Relaxed point defects in ZrSiO4 (I41/amd)

Each is one defect in a periodic cell, named by the atoms that it adds and removes. Nearby atoms may have rearranged, and its site needn't be the most stable one. Unless it was free, the lattice is the bulk crystal's, which may come from another functional.

One interstitial Zn atom (O64Si16ZnZr16), loosely relaxed in r2SCAN:
97
Lattice="6.6236 -6.6236 5.9887 6.6236 6.6236 5.9887 -6.6236 -6.6236 5.9887" pbc="T T T"
Zn 1.457 -0.003 2.233
O -1.177 -1.653 2.673
O 1.216 -2.476 2.842
Si 0.051 -1.805 3.749
Zr 3.392 1.718 3.763
O 3.256 -0.422 4.148
O 3.448 -2.882 4.198
O 0.12 -0.475 4.735
O -0.168 -2.9 4.941
Zr -0.002 -4.981 5.249
Si 3.326 -1.639 5.234
O 4.504 -4.957 5.631
O -2.094 -4.935 5.628
O 2.09 1.676 5.623
O -4.553 -4.939 5.723
O 2.075 -4.942 5.669
O 4.517 1.642 5.655
O 2.096 -1.695 6.295
O 4.536 -1.563 6.313
Si 3.305 -4.955 6.726
Si -3.272 -4.891 6.72
Zr 0 -1.668 6.746
Zr 6.63 -1.575 6.704
Si 3.292 1.664 6.727
Zr 6.65 4.902 6.788
O 6.406 -5.995 7.139
O 6.525 -3.597 7.126
O 6.545 2.825 7.101
O -0.007 -6.18 7.161
O -0.005 -3.741 7.202
O 6.64 0.451 7.158
O 3.313 -6.169 7.807
O -3.192 -6.11 7.798
O -3.265 -3.696 7.813
O 3.334 -3.737 7.794
O 3.281 0.45 7.805
O 3.304 2.885 7.795
Zr -3.339 -8.391 8.229
Zr 3.332 -8.267 8.234
Si 0.005 -4.972 8.24
Si 6.453 -4.755 8.209
Zr 3.317 -1.65 8.223
Si 6.63 1.665 8.243
O 1.237 -8.262 8.648
O -1.207 -8.243 8.636
O -1.208 -1.615 8.678
O 1.233 -1.632 8.661
O 5.404 -1.62 8.668
O 7.851 -1.639 8.664
O 7.802 -4.873 9.184
O -1.204 -4.961 9.327
O 1.224 -4.977 9.304
O 7.828 1.537 9.331
O 5.395 1.675 9.294
O 5.357 -4.864 9.362
Si 0.007 -8.258 9.707
Zr 3.277 -4.963 9.737
Si 0.02 -1.63 9.748
Si 6.629 -1.649 9.733
Zr 3.309 1.659 9.722
Zr 9.922 1.662 9.734
O 3.327 -7.054 10.146
O 3.336 -2.878 10.118
O 3.324 -9.494 10.156
O 9.955 -2.857 10.174
O 3.302 -0.43 10.178
O 9.946 -0.422 10.169
O -0.003 -9.479 10.769
O 0.013 -7.034 10.781
O 0.01 -2.885 10.774
O 6.652 -2.892 10.788
O 6.601 -0.453 10.829
O 0.045 -0.426 10.843
Zr -0.034 -11.554 11.196
Si 3.324 -8.268 11.226
Zr 0.005 -4.95 11.23
Zr 6.607 -4.983 11.239
Si 3.329 -1.684 11.217
Si 9.949 -1.632 11.246
O 2.097 -4.972 11.652
O 4.538 -5.007 11.663
O 2.095 -8.276 12.286
O 4.529 -8.225 12.313
O 2.109 -1.804 12.271
O 4.545 -1.696 12.288
O 8.72 -1.642 12.302
O 11.162 -1.635 12.319
Si 3.316 -5.006 12.722
Zr 6.621 -1.658 12.727
O 6.645 -6.187 13.121
O 6.627 -3.756 13.142
O 3.291 -6.212 13.797
O 3.344 -3.816 13.813
Zr 3.32 -8.247 14.234
Si 6.63 -4.978 14.211
O 5.409 -5.005 15.28
O 7.846 -4.963 15.29

One interstitial Zn atom (O64Si16ZnZr16, charge -2), loosely relaxed in r2SCAN:
97
Lattice="6.6236 -6.6236 5.9887 6.6236 6.6236 5.9887 -6.6236 -6.6236 5.9887" pbc="T T T"
O -1.216 -1.658 2.687
O 1.231 -1.653 2.67
Zr 3.338 1.704 3.725
Si 0.015 -1.681 3.754
O 3.24 -2.788 4.086
O 3.344 -0.394 4.131
O 0.045 -2.902 4.821
O -0.005 -0.473 4.828
Si 3.305 -1.626 5.213
Zr 0.134 -5.004 5.285
O 4.517 -4.549 5.414
O -2.01 -4.975 5.573
O -4.397 -4.909 5.647
O 2.255 -5.053 5.678
O 2.081 1.638 5.651
O 4.52 1.633 5.728
O 2.093 -1.671 6.3
O 4.529 -1.64 6.279
Si 3.619 -5.072 6.732
Zr 6.625 -1.658 6.734
Zr 6.518 5.007 6.746
Si -3.084 -5.052 6.82
Zr -0.007 -1.699 6.755
Si 3.275 1.63 6.754
O 5.374 -5.862 7.037
O 0.19 -6.233 7.123
O -0.112 -3.805 7.162
O 6.624 -3.732 7.171
O 6.654 0.438 7.17
O 6.64 2.9 7.183
Zn -4.952 -6.312 7.445
O 3.127 -6.234 7.845
O 3.428 -3.81 7.807
O -3.311 -3.725 7.8
O 3.276 0.397 7.812
O 3.275 2.854 7.823
O -2.03 -5.831 7.944
Zr -3.22 -8.261 8.225
Si -0.313 -5.067 8.238
Si 6.417 -5.059 8.155
Zr 3.315 -1.704 8.212
Si 6.638 1.662 8.238
Zr 3.288 -8.282 8.255
O 5.397 -1.662 8.645
O -1.169 -8.348 8.658
O 1.242 -8.304 8.674
O 1.217 -1.674 8.668
O -1.218 -1.643 8.692
O 7.84 -1.641 8.655
O 1.057 -5.052 9.29
O 7.715 -4.925 9.322
O 5.413 1.646 9.279
O 7.859 1.666 9.316
O 5.328 -4.974 9.393
O -1.198 -4.522 9.565
Si 0.034 -8.273 9.742
Zr 3.183 -5.006 9.686
Si 6.616 -1.665 9.718
Zr 9.954 1.709 9.722
Si 0.007 -1.625 9.758
Zr 3.343 1.651 9.765
O 3.266 -2.9 10.15
O 9.851 -2.852 10.141
O 3.312 -0.47 10.143
O 3.339 -9.486 10.151
O 3.304 -7.064 10.182
O 9.98 -0.42 10.172
O 0.075 -9.472 10.82
O -0.052 -7.039 10.787
O 6.594 -2.863 10.804
O -0.032 -0.387 10.831
O 6.63 -0.441 10.778
O 0.077 -2.779 10.892
Zr -0.015 -11.544 11.245
Si 3.317 -8.288 11.24
Zr 6.59 -4.976 11.195
Zr -0.015 -4.904 11.239
Si 3.295 -1.679 11.217
Si 9.894 -1.653 11.218
O 2.077 -4.958 11.642
O 4.521 -4.976 11.679
O 2.093 -8.264 12.302
O 4.535 -8.288 12.314
O 4.524 -1.656 12.286
O 8.689 -1.683 12.289
O 11.097 -1.726 12.301
O 2.079 -1.649 12.303
Si 3.298 -4.966 12.719
Zr 6.643 -1.657 12.708
O 6.659 -6.225 13.149
O 6.662 -3.767 13.133
O 3.28 -6.187 13.789
O 3.29 -3.727 13.775
Zr 3.31 -8.28 14.224
Si 6.658 -4.989 14.204
O 5.411 -4.981 15.226
O 7.854 -4.981 15.305

One interstitial Zn atom (O64Si16ZnZr16, charge -4), loosely relaxed in r2SCAN:
97
Lattice="6.6236 -6.6236 5.9887 6.6236 6.6236 5.9887 -6.6236 -6.6236 5.9887" pbc="T T T"
Zn 1.648 0.237 1.493
O -1.185 -1.612 2.662
O 1.2 -2.224 2.775
Zr 3.218 1.601 3.625
Si 0.021 -1.73 3.745
O 3.345 -2.904 4.192
O 3.251 -0.468 4.189
O 0.101 -0.465 4.779
O -0.13 -2.89 4.891
Si 3.306 -1.684 5.242
Zr -0.066 -4.974 5.257
O -2.145 -5.034 5.619
O 4.473 -4.902 5.584
O 2.047 -4.965 5.679
O 2.055 1.584 5.721
O 4.514 1.585 5.655
O 2.086 -1.714 6.319
O 4.523 -1.645 6.318
Si -3.468 -4.991 6.669
Si 3.311 -4.967 6.702
Zr -0.016 -1.661 6.727
Zr 6.623 -1.702 6.727
Si 3.309 1.613 6.723
Zr 6.69 4.961 6.758
O 6.1 -6.117 7.056
O 6.548 2.8 7.118
O 0.012 -6.188 7.188
O -0.047 -3.757 7.177
O 6.588 -3.716 7.203
O 6.635 0.387 7.173
O 3.283 -6.188 7.777
O 3.34 -3.757 7.786
O -3.294 -3.714 7.76
O 3.328 0.404 7.81
O 3.317 2.858 7.776
O -2.793 -6.113 7.905
Zr -3.393 -8.286 8.205
Zr 3.355 -8.271 8.2
Zr 3.31 -1.663 8.237
Si 6.627 1.625 8.227
Si -0.016 -4.966 8.262
Si 6.764 -4.988 8.293
O -1.202 -8.306 8.65
O 1.209 -1.718 8.646
O -1.228 -1.642 8.647
O 1.244 -8.313 8.678
O 7.825 -1.663 8.698
O 5.394 -1.612 8.661
O 1.25 -4.962 9.282
O 5.441 -5.034 9.339
O 5.406 1.645 9.297
O 7.832 1.607 9.311
O -1.178 -4.896 9.38
O 7.721 -4.378 9.579
Si 0.001 -8.309 9.731
Zr 3.36 -4.974 9.707
Si -0.011 -1.682 9.723
Zr 3.299 1.707 9.72
Zr 9.944 1.655 9.724
Si 6.589 -1.645 9.757
O 3.496 -9.403 10.042
O 3.297 -7.029 10.146
O 3.431 -2.887 10.071
O 9.964 -2.891 10.143
O 3.194 -0.464 10.184
O 9.915 -0.453 10.165
O -0.046 -9.515 10.807
O 0.001 -7.074 10.787
O -0.059 -2.9 10.776
O 0.052 -0.463 10.774
O 6.622 -0.406 10.808
O 6.418 -2.777 10.91
Si 3.329 -8.269 11.195
Zr -0.026 -4.966 11.223
Zr 6.615 -4.918 11.234
Si 3.27 -1.728 11.219
Si 9.918 -1.686 11.222
Zr 0.078 -11.642 11.332
O 2.194 -11.006 11.375
O 2.084 -5.016 11.641
O 4.51 -4.975 11.655
O 2.086 -2.221 12.181
O 2.091 -8.287 12.253
O 4.527 -8.24 12.288
O 8.675 -1.691 12.275
O 11.12 -1.68 12.303
O 4.477 -1.61 12.303
Si 3.29 -4.998 12.726
Zr 6.563 -1.647 12.755
O 6.59 -6.221 13.142
O 6.603 -3.764 13.174
O 3.281 -6.238 13.777
O 3.363 -3.822 13.833
Zr 3.297 -8.326 14.219
Si 6.607 -5.009 14.226
O 7.859 -5.036 15.231
O 5.402 -5.035 15.295

One interstitial Zn atom (O64Si16ZnZr16, charge -3, atomic moments summing to 0.8 μB), loosely relaxed in r2SCAN:
97
Lattice="6.6236 -6.6236 5.9887 6.6236 6.6236 5.9887 -6.6236 -6.6236 5.9887" pbc="T T T"
O 1.213 -1.769 2.709
O -1.228 -1.659 2.7
Zr 3.322 1.706 3.696
Si 0.001 -1.706 3.768
O 3.248 -2.786 4.09
O 3.313 -0.381 4.132
O 0.007 -0.48 4.826
O 0 -2.911 4.855
Si 3.296 -1.617 5.205
Zr 0.126 -5.007 5.297
O 4.52 -4.532 5.402
O -2.023 -4.99 5.581
O -4.397 -4.873 5.619
O 2.258 -5.052 5.683
O 2.083 1.646 5.657
O 4.528 1.626 5.743
O 2.089 -1.678 6.299
O 4.522 -1.624 6.274
Si 3.636 -5.07 6.725
Zr 6.625 -1.649 6.726
Si -3.118 -5.041 6.829
Zr -0.007 -1.701 6.763
Si 3.277 1.63 6.756
Zr 6.56 4.985 6.767
O 5.36 -5.829 7.027
O 0.185 -6.231 7.126
O -0.119 -3.806 7.173
O 6.583 -3.68 7.187
O 6.66 0.43 7.177
O 6.657 2.873 7.181
Zn -4.964 -6.295 7.483
O 3.129 -6.231 7.842
O 3.433 -3.808 7.797
O -3.27 -3.678 7.783
O 3.269 0.395 7.813
O 3.276 2.856 7.825
O -2.039 -5.823 7.944
Si 6.434 -5.043 8.143
Zr -3.249 -8.267 8.201
Zr 3.297 -8.281 8.245
Si -0.326 -5.069 8.244
Zr 3.318 -1.704 8.207
Si 6.643 1.651 8.247
O -1.164 -8.333 8.648
O 5.396 -1.639 8.647
O 1.25 -8.305 8.675
O 1.223 -1.678 8.671
O -1.209 -1.625 8.697
O 7.84 -1.639 8.66
O 1.054 -5.054 9.285
O 5.413 1.647 9.282
O 7.856 1.651 9.333
O 5.337 -4.991 9.389
O 7.71 -4.876 9.351
O -1.207 -4.525 9.569
Si 0.032 -8.27 9.734
Zr 3.187 -5.007 9.674
Si 6.614 -1.662 9.719
Zr 9.956 1.72 9.72
Si 0.016 -1.616 9.766
Zr 3.338 1.648 9.766
O 3.31 -2.91 10.116
O 9.861 -2.845 10.145
O 3.307 -0.479 10.143
O 3.353 -9.482 10.152
O 3.303 -7.063 10.177
O 9.985 -0.413 10.178
O 0.073 -9.469 10.813
O -0.051 -7.036 10.781
O 6.584 -2.86 10.805
O 0 -0.379 10.837
O 6.632 -0.441 10.782
O 0.067 -2.784 10.882
Si 3.321 -8.285 11.238
Zr 6.593 -4.978 11.195
Zr -0.019 -4.9 11.236
Si 3.31 -1.704 11.203
Si 9.903 -1.647 11.225
Zr -0.006 -11.542 11.274
O 2.08 -4.972 11.626
O 4.521 -4.976 11.676
O 2.095 -8.263 12.297
O 4.54 -8.263 12.31
O 2.098 -1.761 12.262
O 4.54 -1.659 12.269
O 8.686 -1.683 12.285
O 11.099 -1.71 12.31
Si 3.292 -4.974 12.712
Zr 6.637 -1.657 12.714
O 6.666 -6.228 13.146
O 6.662 -3.766 13.133
O 3.274 -6.195 13.781
O 3.274 -3.751 13.778
Zr 3.313 -8.27 14.23
Si 6.657 -4.992 14.202
O 5.406 -4.993 15.213
O 7.851 -4.976 15.3

One interstitial Zn atom (O64Si16ZnZr16, charge -1, atomic moments summing to 0.8 μB), loosely relaxed in r2SCAN:
97
Lattice="6.6236 -6.6236 5.9887 6.6236 6.6236 5.9887 -6.6236 -6.6236 5.9887" pbc="T T T"
O 1.263 -1.756 2.64
O -1.187 -1.685 2.722
Zr 3.311 1.62 3.723
Si 0.112 -1.834 3.758
O 3.307 -2.918 4.146
O 3.304 -0.481 4.128
O 0.05 -3.037 4.801
O 0.055 -0.589 4.814
Zr -0.008 -5.151 5.176
Si 3.306 -1.69 5.208
O -4.512 -4.964 5.646
O -2.079 -4.978 5.638
O 2.075 -5.021 5.629
O 4.51 -5.013 5.648
O 2.137 1.584 5.647
O 4.569 1.629 5.663
O 2.095 -1.689 6.288
O 4.533 -1.667 6.259
Si -3.296 -4.986 6.717
Si 3.285 -5.002 6.712
Zr 0.002 -1.708 6.743
Zr 6.613 -1.67 6.725
Si 3.341 1.632 6.713
Zr 6.667 4.997 6.704
O -0.02 -6.227 7.119
O 6.62 -3.775 7.058
O 6.674 0.444 7.096
O 6.663 -6.154 7.161
O -0.005 -3.785 7.158
O 6.621 2.886 7.162
O -3.275 -6.223 7.767
O 3.253 -6.22 7.78
O -3.277 -3.771 7.794
O 3.3 -3.751 7.757
O 3.305 0.433 7.794
O 3.319 2.866 7.769
Zr -3.271 -8.315 8.199
Zr 3.25 -8.327 8.201
Si -0.034 -5.01 8.201
Zr 3.34 -1.633 8.193
Si 6.634 1.631 8.196
Si 6.551 -4.836 8.34
O 7.803 -1.815 8.625
O 1.216 -1.656 8.633
O 5.386 -1.466 8.562
O -1.221 -8.283 8.655
O 1.218 -8.297 8.654
O -1.235 -1.685 8.658
O 1.165 -5.05 9.285
O -1.24 -5.014 9.284
O 7.93 -4.966 9.261
O 5.402 1.625 9.255
O 7.855 1.576 9.265
Zn 5.2 -6.406 9.364
O 5.819 -3.669 9.409
Si -0.007 -8.301 9.723
Zr 3.211 -4.799 9.718
Si 6.532 -1.996 9.688
Si 0.002 -1.676 9.708
Zr 3.306 1.649 9.713
Zr 9.947 1.617 9.702
O 3.295 -9.522 10.129
O 3.341 -7.096 10.15
O 3.277 -2.758 10.105
O 9.923 -0.472 10.129
O 9.959 -2.903 10.178
O 3.315 -0.377 10.161
O 6.511 -0.6 10.727
O -0.008 -9.529 10.766
O 0.01 -7.082 10.787
O 0.025 -2.893 10.783
O 0.017 -0.466 10.795
O 7.092 -2.833 11.046
Si 3.311 -8.323 11.223
Zr 0.014 -4.984 11.204
Zr 6.697 -4.875 11.178
Si 9.962 -1.667 11.228
Si 3.325 -1.597 11.217
Zr 0.008 -11.611 11.253
O 4.562 -4.971 11.584
O 2.103 -4.939 11.651
O 2.093 -8.307 12.286
O 4.539 -8.341 12.276
O 4.551 -1.708 12.27
O 11.194 -1.661 12.299
O 2.114 -1.632 12.291
O 8.789 -1.579 12.35
Si 3.357 -4.995 12.685
Zr 6.661 -1.69 12.705
O 6.625 -6.222 13.123
O 6.584 -3.765 13.213
O 3.337 -6.229 13.745
O 3.36 -3.787 13.777
Zr 3.27 -8.319 14.222
Si 6.615 -5.027 14.219
O 5.401 -5.053 15.301
O 7.847 -5.003 15.282

One interstitial Zn atom (O64Si16ZnZr16, charge +1, atomic moments summing to 0.8 μB), loosely relaxed in r2SCAN:
97
Lattice="6.6236 -6.6236 5.9887 6.6236 6.6236 5.9887 -6.6236 -6.6236 5.9887" pbc="T T T"
Zn 1.648 -0.007 2.293
O 1.124 -1.892 2.703
O -1.271 -1.686 2.654
Si -0.1 -1.739 3.768
Zr 3.43 1.733 3.785
O 3.377 -2.882 4.194
O 3.278 -0.403 4.16
O 0.006 -0.438 4.743
O -0.097 -2.901 4.874
Zr 0.016 -4.987 5.237
Si 3.305 -1.633 5.233
O -2.072 -4.896 5.611
O 2.095 1.671 5.63
O -4.534 -4.964 5.726
O 2.104 -4.953 5.661
O 4.554 -4.998 5.673
O 4.537 1.666 5.674
O 2.075 -1.664 6.294
O 4.524 -1.604 6.308
Si 3.322 -4.961 6.734
Si -3.241 -4.877 6.711
Zr -0.009 -1.663 6.749
Zr 6.615 -1.626 6.726
Si 3.295 1.66 6.731
Zr 6.552 4.852 6.692
O 0.007 -6.178 7.149
O 6.546 -3.712 7.118
O 6.598 2.836 7.131
O 0.004 -3.742 7.182
O 6.641 0.429 7.16
O 6.609 -6.179 7.251
O 3.322 -6.176 7.811
O -3.108 -6.096 7.784
O -3.277 -3.697 7.818
O 3.324 -3.738 7.8
O 3.287 0.442 7.801
O 3.296 2.88 7.799
Zr -3.177 -8.419 8.225
Zr 3.29 -8.272 8.233
Si 0.019 -4.969 8.23
Si 6.502 -4.845 8.231
Zr 3.305 -1.651 8.23
Si 6.623 1.64 8.237
O -1.136 -8.229 8.642
O 1.255 -8.271 8.66
O 5.392 -1.662 8.663
O 7.832 -1.671 8.653
O -1.226 -1.634 8.666
O 1.214 -1.64 8.662
O 7.831 -4.939 9.224
O -1.181 -4.953 9.331
O 1.229 -4.979 9.304
O 5.369 -4.892 9.345
O 5.395 1.645 9.284
O 7.833 1.658 9.316
Si 0.046 -8.269 9.733
Zr 3.283 -4.961 9.739
Si 6.616 -1.666 9.729
Si -0.004 -1.64 9.732
Zr 3.318 1.662 9.717
Zr 9.931 1.656 9.73
O 3.298 -9.499 10.158
O 3.312 -7.053 10.156
O 3.272 -2.87 10.152
O 9.933 -2.855 10.165
O 3.306 -0.422 10.169
O 9.914 -0.42 10.155
O 0.01 -9.497 10.786
O 0.023 -7.055 10.808
O -0.017 -2.882 10.789
O 6.647 -2.898 10.791
O -0.005 -0.442 10.835
O 6.614 -0.449 10.803
Zr 0.001 -11.573 11.191
Si 3.305 -8.274 11.227
Zr 0.02 -4.986 11.226
Si 3.288 -1.653 11.23
Si 9.912 -1.63 11.226
Zr 6.603 -4.968 11.264
O 2.088 -4.985 11.645
O 4.529 -4.99 11.666
O 2.082 -8.287 12.295
O 4.528 -8.257 12.298
O 4.542 -1.709 12.266
O 2.06 -1.645 12.303
O 8.703 -1.64 12.298
O 11.138 -1.646 12.286
Si 3.302 -5.016 12.72
Zr 6.624 -1.654 12.719
O 6.636 -6.186 13.136
O 6.63 -3.75 13.154
O 3.292 -6.224 13.793
O 3.273 -3.833 13.81
Zr 3.302 -8.255 14.219
Si 6.627 -4.973 14.22
O 5.406 -4.984 15.29
O 7.84 -4.974 15.304

One interstitial S atom (O64SSi16Zr16, charge -2), loosely relaxed in r2SCAN:
97
Lattice="6.6236 -6.6236 5.9887 6.6236 6.6236 5.9887 -6.6236 -6.6236 5.9887" pbc="T T T"
O 0.645 0.617 0.966
O 1.223 -1.702 2.686
O -1.229 -2.47 2.761
Si -0.092 -1.7 3.693
Zr 3.295 1.633 3.719
O 3.356 -2.888 4.169
O 3.312 -0.454 4.152
O -0.043 -0.487 4.848
O 0.088 -2.868 4.878
Zr 0.025 -4.941 5.227
Si 3.319 -1.666 5.235
O -4.408 -4.813 5.54
O 2.11 -4.897 5.604
O 2.098 1.62 5.648
O 4.544 -5.066 5.708
O -2.032 -4.956 5.667
O 4.533 1.648 5.655
O 2.114 -1.654 6.319
O 4.538 -1.645 6.307
Si -3.287 -4.963 6.703
Si 3.275 -4.976 6.732
Zr 0.004 -1.654 6.707
Zr 6.61 -1.675 6.742
Si 3.31 1.634 6.721
Zr 6.653 4.972 6.754
O 6.738 2.815 7.075
O 0.023 -6.174 7.163
O 0.022 -3.74 7.179
O 6.552 -3.734 7.152
O 6.634 0.413 7.155
O -3.276 -6.199 7.764
O 2.941 -6.147 7.792
O -3.324 -3.768 7.803
O 3.352 -3.742 7.792
O 3.332 0.413 7.793
O 3.252 2.837 7.8
Zr -3.323 -8.292 8.219
Zr 3.385 -8.293 8.239
Si 0.013 -4.962 8.242
Si 6.608 -5 8.212
Zr 3.312 -1.659 8.239
Si 6.648 1.654 8.21
S 5.425 -6.756 8.299
O -1.234 -1.666 8.646
O -1.219 -8.274 8.656
O 1.224 -8.293 8.651
O 7.839 -1.664 8.656
O 1.219 -1.635 8.653
O 5.401 -1.633 8.699
O -1.231 -4.989 9.287
O 7.834 -4.998 9.329
O 1.209 -4.915 9.34
O 5.437 1.558 9.293
O 7.87 1.673 9.281
O 5.476 -4.507 9.449
Si 0.009 -8.283 9.722
Zr 3.346 -4.956 9.729
Si -0.011 -1.663 9.718
Zr 9.96 1.638 9.738
Zr 3.351 1.685 9.7
Si 6.641 -1.641 9.751
O 3.241 -9.481 10.142
O 3.278 -2.864 10.147
O 9.896 -2.903 10.122
O 3.247 -7.044 10.198
O 9.934 -0.467 10.16
O 3.309 -0.423 10.168
O 0.001 -9.5 10.795
O 0.006 -7.063 10.794
O -0.001 -2.895 10.76
O -0.031 -0.449 10.792
O 6.669 -0.408 10.807
O 6.737 -2.809 10.874
Zr 0.091 -11.598 11.236
Si 3.271 -8.286 11.231
Zr 0.016 -4.963 11.214
Zr 6.623 -4.932 11.212
Si 3.329 -1.654 11.226
Si 9.939 -1.705 11.219
O 2.121 -4.977 11.635
O 4.541 -4.998 11.67
O 2.071 -8.297 12.322
O 4.503 -8.32 12.29
O 11.167 -1.81 12.251
O 2.128 -1.694 12.307
O 4.565 -1.668 12.276
O 8.745 -1.674 12.312
Si 3.317 -4.985 12.728
Zr 6.665 -1.64 12.738
O 6.618 -6.196 13.147
O 6.628 -3.75 13.159
O 3.3 -6.207 13.798
O 3.336 -3.765 13.798
Zr 3.307 -8.299 14.216
Si 6.625 -4.981 14.218
O 5.402 -4.98 15.284
O 7.852 -5.003 15.279

One interstitial S atom (O64SSi16Zr16), loosely relaxed in r2SCAN:
97
Lattice="6.6236 -6.6236 5.9887 6.6236 6.6236 5.9887 -6.6236 -6.6236 5.9887" pbc="T T T"
S 1.152 0.323 1.28
O 1.258 -1.959 2.729
O -1.179 -1.686 2.656
Si 0.025 -1.726 3.751
Zr 3.284 1.682 3.787
O 3.264 -0.439 4.107
O 3.354 -2.876 4.162
O 0.055 -0.452 4.764
O -0.046 -2.902 4.865
Zr 0.029 -4.986 5.236
Si 3.312 -1.641 5.218
O -4.408 -4.624 5.533
O 4.488 -4.873 5.598
O -2.02 -4.971 5.664
O 2.086 -4.975 5.665
O 2.098 1.634 5.694
O 4.527 1.626 5.656
O 2.096 -1.663 6.297
O 4.533 -1.615 6.291
Si 3.317 -4.953 6.722
Si -3.265 -4.849 6.664
Zr 0.002 -1.672 6.734
Zr 6.627 -1.673 6.723
Si 3.323 1.637 6.75
Zr 6.589 4.833 6.725
O 5.959 -6.119 7.128
O 6.593 2.799 7.132
O 0.013 -6.205 7.162
O 0.004 -3.759 7.185
O 6.588 -3.726 7.167
O 6.646 0.394 7.16
O -3.439 -6.198 7.64
O 3.306 -6.178 7.794
O -3.261 -3.756 7.846
O 3.316 -3.744 7.8
O 3.332 0.423 7.822
O 3.323 2.864 7.808
Zr -3.303 -8.399 8.216
Zr 3.328 -8.273 8.235
Si -0.013 -4.99 8.236
Zr 3.315 -1.657 8.233
Si 6.638 1.608 8.235
Si 6.594 -4.893 8.301
O -1.22 -8.284 8.657
O 1.229 -8.302 8.662
O -1.222 -1.662 8.656
O 1.223 -1.678 8.663
O 5.406 -1.652 8.658
O 7.846 -1.683 8.672
O -1.257 -5.035 9.282
O 1.202 -4.983 9.314
O 5.422 1.625 9.299
O 7.862 1.641 9.296
O 5.391 -4.93 9.38
O 7.795 -4.723 9.446
Si 0.005 -8.306 9.725
Zr 3.306 -4.967 9.732
Si -0.004 -1.679 9.729
Si 6.619 -1.663 9.74
Zr 9.951 1.643 9.738
Zr 3.334 1.681 9.718
O 3.407 -9.452 10.096
O 3.366 -2.885 10.114
O 3.31 -7.041 10.154
O 9.937 -2.881 10.166
O 3.266 -0.435 10.215
O 9.946 -0.446 10.171
O -0.017 -9.522 10.793
O 0.009 -7.084 10.793
O -0.041 -2.924 10.777
O -0.004 -0.481 10.823
O 6.637 -0.433 10.797
O 6.579 -2.851 10.851
Zr -0.004 -11.602 11.238
Si 3.328 -8.273 11.213
Zr -0.001 -5.015 11.214
Si 3.326 -1.707 11.226
Si 9.924 -1.668 11.237
Zr 6.611 -4.961 11.262
O 2.084 -4.975 11.661
O 4.523 -4.995 11.664
O 2.101 -8.306 12.282
O 4.534 -8.276 12.301
O 2.128 -1.944 12.288
O 4.539 -1.663 12.309
O 8.706 -1.656 12.304
O 11.133 -1.729 12.31
Si 3.308 -5.008 12.725
Zr 6.623 -1.666 12.727
O 6.627 -6.213 13.144
O 6.625 -3.767 13.175
O 3.291 -6.224 13.795
O 3.375 -3.813 13.825
Zr 3.313 -8.275 14.226
Si 6.636 -5.004 14.23
O 5.42 -5.023 15.303
O 7.859 -5.015 15.29

One interstitial S atom (O64SSi16Zr16, charge +2), loosely relaxed in r2SCAN:
97
Lattice="6.6236 -6.6236 5.9887 6.6236 6.6236 5.9887 -6.6236 -6.6236 5.9887" pbc="T T T"
O -1.202 -1.686 2.65
O 1.234 -1.596 2.652
Si -0.001 -1.62 3.74
Zr 3.323 1.673 3.806
O 3.304 -0.432 4.135
O 3.321 -2.882 4.159
O 0.037 -2.848 4.796
O -0.019 -0.387 4.792
Zr 0.019 -4.927 5.233
Si 3.309 -1.642 5.224
O -2.14 -4.879 5.564
O 4.485 -4.949 5.636
O 2.069 -4.979 5.659
O 2.109 1.643 5.669
O 4.543 1.657 5.661
O -4.659 -5.203 6.02
O 2.095 -1.641 6.301
O 4.538 -1.645 6.289
Si 3.276 -4.97 6.738
Zr 0.006 -1.622 6.732
Zr 6.628 -1.589 6.736
Si 3.325 1.649 6.73
Zr 6.621 4.851 6.684
Si -3.132 -4.937 6.787
O -0.037 -6.148 7.146
O 6.583 -3.667 7.136
O 6.638 0.451 7.148
O 6.641 2.859 7.133
O 6.343 -6.038 7.235
O -0.029 -3.717 7.155
S -5.218 -6.29 7.254
O -3.072 -6.254 7.73
O 3.333 -6.185 7.806
O -3.27 -3.765 7.846
O 3.29 -3.745 7.783
O 3.334 0.435 7.811
O 3.323 2.865 7.803
Zr -3.221 -8.41 8.226
Zr 3.322 -8.276 8.234
Si -0.015 -4.936 8.226
Zr 3.316 -1.681 8.223
Si 6.64 1.656 8.219
Si 6.544 -4.709 8.352
O 1.245 -8.229 8.649
O -1.191 -8.286 8.656
O -1.214 -1.593 8.664
O 1.229 -1.626 8.663
O 5.41 -1.611 8.657
O 7.848 -1.635 8.668
O 1.21 -4.952 9.29
O -1.226 -4.949 9.312
O 5.416 1.671 9.274
O 7.844 1.678 9.297
O 5.34 -4.83 9.376
O 7.772 -4.733 9.415
Zr 3.366 1.625 9.636
Si 0.033 -8.243 9.715
Zr 3.282 -4.983 9.74
Si 0.008 -1.606 9.73
Si 6.626 -1.607 9.739
Zr 9.896 1.628 9.722
O 3.374 -2.893 10.085
O 3.245 -9.556 10.176
O 3.34 -7.094 10.151
O 9.952 -2.872 10.166
O 3.286 -0.437 10.219
O 9.949 -0.432 10.163
O 0.026 -9.473 10.777
O 0.011 -7.038 10.794
O -0.017 -2.858 10.777
O 6.616 -2.807 10.838
O 0.015 -0.406 10.848
O 6.629 -0.376 10.795
Zr -0.165 -11.482 11.137
Si 3.311 -8.313 11.228
Zr 0.012 -4.967 11.194
Si 3.356 -1.735 11.215
Si 9.948 -1.652 11.233
Zr 6.61 -4.91 11.278
O 2.092 -4.988 11.645
O 4.529 -4.983 11.679
O 2.093 -8.298 12.305
O 4.535 -8.311 12.298
O 2.176 -1.985 12.285
O 4.579 -1.707 12.289
O 11.17 -1.666 12.3
O 8.735 -1.638 12.305
Si 3.306 -5.009 12.724
Zr 6.651 -1.615 12.714
O 6.659 -6.163 13.167
O 6.673 -3.722 13.173
O 3.284 -6.218 13.801
O 3.34 -3.82 13.834
Zr 3.318 -8.272 14.23
Si 6.665 -4.947 14.231
O 5.408 -4.943 15.279
O 7.848 -4.952 15.363
